Relaxed point defects in BeZn3Te3Po (R3m)

Each is one defect in a periodic cell, named by the atoms that it adds and removes. Nearby atoms may have rearranged, and its site needn't be the most stable one. Unless it was free, the lattice is the bulk crystal's, which may come from another functional.

One interstitial H atom (Be7HPo7Te21Zn21, charge +1), loosely relaxed in r2SCAN+rVV10:
57
Lattice="-10.6451 -3.6876 0 -8.5161 7.3751 0 -2.129 -1.2292 -13.9641" pbc="T T T"
Be -14.926 -1.243 -13.904
Be -10.679 -1.221 -13.905
Be -6.395 -1.236 -13.891
Be -17.042 2.421 -13.912
Be -12.792 2.446 -13.909
Be -8.529 2.442 -13.909
Be -10.676 6.122 -13.926
Te -14.93 -1.235 -11.472
Te -10.671 -1.234 -11.474
Te -6.404 -1.234 -11.463
Te -17.056 2.453 -11.479
Te -12.794 2.45 -11.477
Te -8.536 2.455 -11.477
Te -10.681 6.137 -11.497
Zn -10.681 -3.699 -10.618
Zn -17.052 0.004 -10.574
Zn -12.797 0 -10.58
Zn -8.533 0.001 -10.591
Zn -4.271 0.001 -10.577
Zn -14.917 3.68 -10.591
Zn -10.665 3.69 -10.585
Te -10.724 -3.733 -7.999
Te -12.811 -0.017 -7.953
Te -8.558 0.003 -7.96
Te -4.289 -0.013 -7.952
Te -14.935 3.661 -7.961
Te -10.69 3.67 -7.959
Te -6.427 3.675 -7.946
Zn -8.583 -2.48 -7.241
Zn -12.81 -2.462 -7.062
Zn -14.936 1.209 -7.063
Zn -10.691 1.222 -7.071
Zn -6.411 1.215 -7.087
Zn -12.81 4.915 -7.09
Zn -8.558 4.891 -7.061
Po -8.809 -2.641 -4.476
Po -10.655 1.261 -4.355
Po -6.407 1.279 -4.364
Po -12.755 4.876 -4.357
Po -12.765 -2.467 -4.347
H -7.114 -1.992 -4.264
Po -14.901 1.217 -4.35
Po -8.567 4.894 -4.346
Zn -17.037 2.326 -3.252
Zn -12.787 2.441 -3.254
Zn -8.531 2.464 -3.257
Zn -4.241 2.465 -3.275
Zn -10.65 6.163 -3.271
Zn -10.711 -1.122 -3.235
Zn -6.07 -1.015 -3.157
Te -17.057 2.436 -0.662
Te -12.794 2.434 -0.653
Te -8.539 2.448 -0.658
Te -4.279 2.435 -0.662
Te -10.68 6.124 -0.665
Te -6.421 -1.251 -0.628
Te -10.666 -1.249 -0.647

One interstitial H atom (Be7HPo7Te21Zn21, charge -1), loosely relaxed in r2SCAN+rVV10:
57
Lattice="-10.6451 -3.6876 0 -8.5161 7.3751 0 -2.129 -1.2292 -13.9641" pbc="T T T"
Be -6.472 -2.292 -13.684
Be -16.162 3.01 -13.684
H -15.014 3.733 -13.245
Te -14.907 -1.208 -11.533
Te -10.674 -1.213 -11.53
Te -6.411 -1.248 -11.493
Te -17.019 2.487 -11.467
Te -12.782 2.466 -11.52
Te -8.531 2.483 -11.54
Te -10.672 6.157 -11.53
Zn -8.533 0.029 -10.657
Zn -4.272 0.016 -10.651
Zn -10.667 -3.667 -10.641
Zn -17.037 0.008 -10.642
Zn -12.791 0.026 -10.603
Zn -10.652 3.697 -10.623
Zn -14.901 3.706 -10.475
Te -10.674 -3.679 -8.007
Te -12.79 0.004 -7.972
Te -8.529 0.005 -8.015
Te -4.275 0.013 -8.012
Te -10.659 3.699 -7.997
Te -6.391 3.696 -8.006
Te -14.899 3.692 -7.883
Zn -12.792 -2.451 -7.061
Zn -8.55 -2.441 -7.08
Zn -10.647 1.244 -7.095
Zn -6.4 1.246 -7.093
Zn -8.517 4.924 -7.1
Zn -12.758 4.953 -7.057
Zn -14.912 1.225 -7.033
Po -8.569 -2.482 -4.381
Po -12.83 -2.434 -4.353
Po -10.657 1.221 -4.393
Po -6.374 1.262 -4.39
Po -12.771 4.917 -4.364
Po -8.533 4.909 -4.4
Po -14.948 1.248 -4.343
Zn -6.417 -1.216 -3.437
Zn -10.669 -1.222 -3.323
Zn -12.783 2.458 -3.342
Zn -8.523 2.456 -3.342
Zn -10.636 6.168 -3.339
Zn -17.084 2.457 -3.241
Zn -4.273 2.517 -3.217
Te -6.535 -1.196 -0.825
Te -10.722 -1.232 -0.706
Te -8.451 2.408 -0.72
Te -17.158 2.47 -0.68
Te -12.619 2.459 -0.731
Te -4.282 2.599 -0.659
Te -10.603 6.039 -0.733
Be -6.37 3.783 -0.054
Be -8.596 -0.002 -0.006
Be -12.84 0.059 -0.028
Be -10.5 3.622 -0.041
Be -8.557 7.332 -0.022

One interstitial H atom (Be16HPo16Te48Zn48, atomic moments summing to 0.5 μB), relaxed in r2SCAN+rVV10:
129
Lattice="-17.0321 0 0 -8.5161 -14.7503 0 -8.5161 4.9168 13.9641" pbc="T T T"
Be -21.298 -14.745 0.005
Be -23.426 -11.069 0.022
Be -19.167 -11.052 0.044
Be -14.911 -11.072 0.014
Be -10.649 -11.071 0.016
Be -21.293 -7.368 0.033
Be -17.026 -7.369 0.028
Be -12.779 -7.38 0.015
Be -8.527 -7.375 0.023
Be -19.164 -3.696 0.018
Be -14.912 -3.69 0.006
Be -10.653 -3.69 0.013
Be -6.389 -3.694 0.016
Be -17.035 -0.005 0.016
Be -8.52 0.004 0.01
Be -4.261 -0.009 0.016
Te -14.907 -3.68 2.445
Te -12.776 0.018 2.445
Te -23.421 -11.052 2.46
Te -19.157 -11.071 2.485
Te -14.904 -11.059 2.455
Te -10.647 -11.057 2.456
Te -21.292 -7.374 2.468
Te -17.035 -7.374 2.461
Te -12.777 -7.37 2.453
Te -8.518 -7.369 2.459
Te -19.163 -3.686 2.457
Te -10.65 -3.68 2.451
Te -6.39 -3.685 2.456
Te -17.034 0.006 2.456
Te -8.517 0.006 2.451
Te -4.259 0.002 2.456
Zn -14.909 -6.14 3.348
Zn -12.779 -2.439 3.342
Zn -23.422 -13.513 3.367
Zn -19.16 -13.53 3.394
Zn -14.904 -13.517 3.367
Zn -10.647 -13.516 3.365
Zn -21.288 -9.833 3.378
Zn -17.029 -9.83 3.381
Zn -12.777 -9.829 3.367
Zn -8.52 -9.828 3.37
Zn -19.162 -6.141 3.371
Zn -10.648 -6.14 3.361
Zn -6.387 -6.142 3.367
Zn -17.035 -2.453 3.362
Zn -8.519 -2.45 3.361
Zn -4.26 -2.455 3.366
Te -21.285 -9.853 6.002
Te -17.031 -9.851 6.004
Te -25.55 -9.837 5.993
Te -12.783 -9.838 5.991
Te -23.413 -6.165 5.986
Te -19.163 -6.159 5.996
Te -14.932 -6.169 5.967
Te -10.646 -6.155 5.984
Te -21.294 -2.469 5.99
Te -17.042 -2.461 5.986
Te -8.523 -2.457 5.984
Te -12.777 -2.437 5.965
Te -19.167 1.226 5.99
Te -14.907 1.228 5.992
Te -10.645 1.189 6.023
Te -6.392 1.219 5.991
Zn -12.796 -4.911 6.77
Zn -25.556 -12.293 6.894
Zn -21.285 -12.309 6.908
Zn -17.038 -12.308 6.909
Zn -12.782 -12.295 6.893
Zn -23.413 -8.619 6.903
Zn -19.158 -8.617 6.904
Zn -14.909 -8.616 6.92
Zn -10.652 -8.614 6.893
Zn -21.293 -4.923 6.894
Zn -17.041 -4.912 6.888
Zn -8.509 -4.915 6.854
Zn -19.172 -1.229 6.893
Zn -14.916 -1.232 6.883
Zn -6.39 -1.239 6.893
Zn -10.648 -1.26 6.969
Po -12.959 -4.888 9.484
Po -27.671 -8.59 9.596
Po -23.388 -8.646 9.608
Po -19.143 -8.619 9.61
Po -14.865 -8.615 9.622
Po -25.466 -4.944 9.555
Po -21.283 -4.936 9.602
Po -17.055 -4.933 9.6
Po -23.426 -1.231 9.6
Po -19.17 -1.232 9.602
Po -14.918 -1.194 9.595
Po -12.751 2.396 9.615
Po -8.527 2.395 9.615
Po -21.296 2.457 9.6
Po -17.041 2.475 9.603
Po -10.654 -1.464 9.673
Zn -25.517 -7.391 10.627
Zn -21.274 -7.393 10.644
Zn -17.002 -7.397 10.642
Zn -29.755 -7.3 10.647
Zn -23.389 -3.679 10.646
Zn -19.177 -3.686 10.647
Zn -25.612 -0.081 10.635
Zn -12.714 -0.078 10.64
Zn -21.305 0 10.64
Zn -17.056 0.02 10.644
Zn -14.874 3.646 10.643
Zn -23.444 3.673 10.633
Zn -19.179 3.697 10.641
Zn -10.637 3.669 10.641
Zn -27.694 -4.022 10.724
Zn -15.012 -3.616 10.678
H -28.086 -5.664 11.001
Te -29.812 -7.364 13.271
Te -25.559 -7.371 13.258
Te -21.295 -7.383 13.269
Te -17.036 -7.38 13.268
Te -27.674 -3.671 13.335
Te -23.423 -3.694 13.268
Te -19.168 -3.694 13.269
Te -14.91 -3.687 13.283
Te -25.556 -0.007 13.265
Te -21.3 -0.005 13.264
Te -17.039 -0.003 13.267
Te -12.776 -0.008 13.269
Te -23.427 3.684 13.26
Te -19.169 3.687 13.264
Te -14.907 3.678 13.268
Te -10.648 3.679 13.267
